Relaxed crystal structures

Ta3Sb (Pm-3n), relaxed in r2SCAN+rVV10:
{"group": "Pm-3n", "cell": {"a": 5.254}, "sites": [["Sb", "2a", 0, 0, 0], ["Ta", "6c", 0.25, 0, 0.5]]}

ZrTa2Mo (Fm-3m), relaxed in r2SCAN+rVV10:
{"group": "Fm-3m", "cell": {"a": 6.603}, "sites": [["Zr", "4a", 0, 0, 0], ["Mo", "4b", 0.5, 0.5, 0.5], ["Ta", "8c", 0.25, 0.25, 0.25]]}

TiTa2Mo (Fm-3m), relaxed in r2SCAN+rVV10:
{"group": "Fm-3m", "cell": {"a": 6.463}, "sites": [["Ti", "4a", 0, 0, 0], ["Mo", "4b", 0.5, 0.5, 0.5], ["Ta", "8c", 0.25, 0.25, 0.25]]}

Hf2TaRe (Fm-3m), relaxed in r2SCAN+rVV10:
{"group": "Fm-3m", "cell": {"a": 6.655}, "sites": [["Ta", "4a", 0, 0, 0], ["Re", "4b", 0.5, 0.5, 0.5], ["Hf", "8c", 0.25, 0.25, 0.25]]}

Hf2Ta3Re (R-3m), relaxed in r2SCAN+rVV10:
{"group": "R-3m", "cell": {"a": 5.55, "c": 12.781}, "sites": [["Re", "3a", 0, 0, 0], ["Ta", "9d", 0.5, 0, 0.5], ["Hf", "6c", 0, 0, 0.3749]]}

Ta2HS4 (P-6m2), relaxed in r2SCAN+rVV10:
{"group": "P-6m2", "cell": {"a": 3.327, "c": 12.48}, "sites": [["Ta", "1a", 0, 0, 0], ["Ta", "1b", 0, 0, 0.5], ["S", "2h", "1/3", "2/3", 0.1303], ["S", "2i", "2/3", "1/3", 0.3754], ["H", "1e", "2/3", "1/3", 0]]}

LiTa2S4 (P-3m1), relaxed in r2SCAN+rVV10:
{"group": "P-3m1", "cell": {"a": 3.339, "c": 12.443}, "sites": [["Li", "1a", 0, 0, 0], ["Ta", "2c", 0, 0, 0.2598], ["S", "2d", "1/3", "2/3", 0.1322], ["S", "2d", "1/3", "2/3", 0.3817]]}

TiTa2W (F-43m), relaxed in r2SCAN+rVV10:
{"group": "F-43m", "cell": {"a": 6.463}, "sites": [["Ta", "4a", 0, 0, 0], ["Ta", "4c", 0.25, 0.25, 0.25], ["Ti", "4b", 0.5, 0.5, 0.5], ["W", "4d", 0.75, 0.75, 0.75]]}

TiTa2W (Fm-3m), relaxed in r2SCAN+rVV10:
{"group": "Fm-3m", "cell": {"a": 6.473}, "sites": [["Ti", "4a", 0, 0, 0], ["W", "4b", 0.5, 0.5, 0.5], ["Ta", "8c", 0.25, 0.25, 0.25]]}

HfTa4W (P4/mmm), relaxed in r2SCAN+rVV10:
{"group": "P4/mmm", "cell": {"a": 3.266, "c": 10.172}, "sites": [["Hf", "1a", 0, 0, 0], ["Ta", "2h", 0.5, 0.5, 0.1834], ["Ta", "2g", 0, 0, 0.3448], ["W", "1d", 0.5, 0.5, 0.5]]}

TiTa4W (P4/mmm), relaxed in r2SCAN+rVV10:
{"group": "P4/mmm", "cell": {"a": 3.246, "c": 9.914}, "sites": [["Ti", "1a", 0, 0, 0], ["Ta", "2h", 0.5, 0.5, 0.1682], ["Ta", "2g", 0, 0, 0.3403], ["W", "1d", 0.5, 0.5, 0.5]]}

TiTa6W (R-3m), relaxed in r2SCAN+rVV10:
{"group": "R-3m", "cell": {"a": 9.232, "c": 5.648}, "sites": [["Ti", "3a", 0, 0, 0], ["W", "3b", 0, 0, 0.5], ["Ta", "9e", 0.5, 0, 0], ["Ta", "9d", 0.5, 0, 0.5]]}

TiTa6W (R3m), relaxed in r2SCAN+rVV10:
{"group": "R3m", "cell": {"a": 4.611, "c": 22.687}, "sites": [["Ti", "3a", 0, 0, 0], ["Ta", "3a", 0, 0, 0.1242], ["Ta", "3a", 0, 0, 0.2512], ["W", "3a", 0, 0, 0.3723], ["Ta", "3a", 0, 0, 0.495], ["Ta", "3a", 0, 0, 0.6193], ["Ta", "3a", 0, 0, 0.7439], ["Ta", "3a", 0, 0, 0.8725]]}

TiTa6W (R3m), relaxed in PBE:
{"group": "R3m", "cell": {"a": 4.645, "c": 22.847}, "sites": [["Ti", "3a", 0, 0, 0], ["Ta", "3a", 0, 0, 0.1239], ["Ta", "3a", 0, 0, 0.2511], ["W", "3a", 0, 0, 0.3724], ["Ta", "3a", 0, 0, 0.4951], ["Ta", "3a", 0, 0, 0.6199], ["Ta", "3a", 0, 0, 0.7441], ["Ta", "3a", 0, 0, 0.8726]]}

LiTa2Se4 (P-3m1), relaxed in PBE+D3:
{"group": "P-3m1", "cell": {"a": 3.447, "c": 12.83}, "sites": [["Li", "1a", 0, 0, 0], ["Ta", "2c", 0, 0, 0.261], ["Se", "2d", "1/3", "2/3", 0.1293], ["Se", "2d", "1/3", "2/3", 0.3894]]}

TiTa6W (Pm-3), relaxed in r2SCAN+rVV10:
{"group": "Pm-3", "cell": {"a": 5.216}, "sites": [["Ti", "1a", 0, 0, 0], ["W", "1b", 0.5, 0.5, 0.5], ["Ta", "6f", 0.2519, 0, 0.5]]}

TiTa6W (P4/mmm), relaxed in r2SCAN+rVV10:
{"group": "P4/mmm", "cell": {"a": 4.62, "c": 6.531}, "sites": [["Ti", "1a", 0, 0, 0], ["W", "1c", 0.5, 0.5, 0], ["Ta", "4i", 0, 0.5, 0.2448], ["Ta", "1b", 0, 0, 0.5], ["Ta", "1d", 0.5, 0.5, 0.5]]}
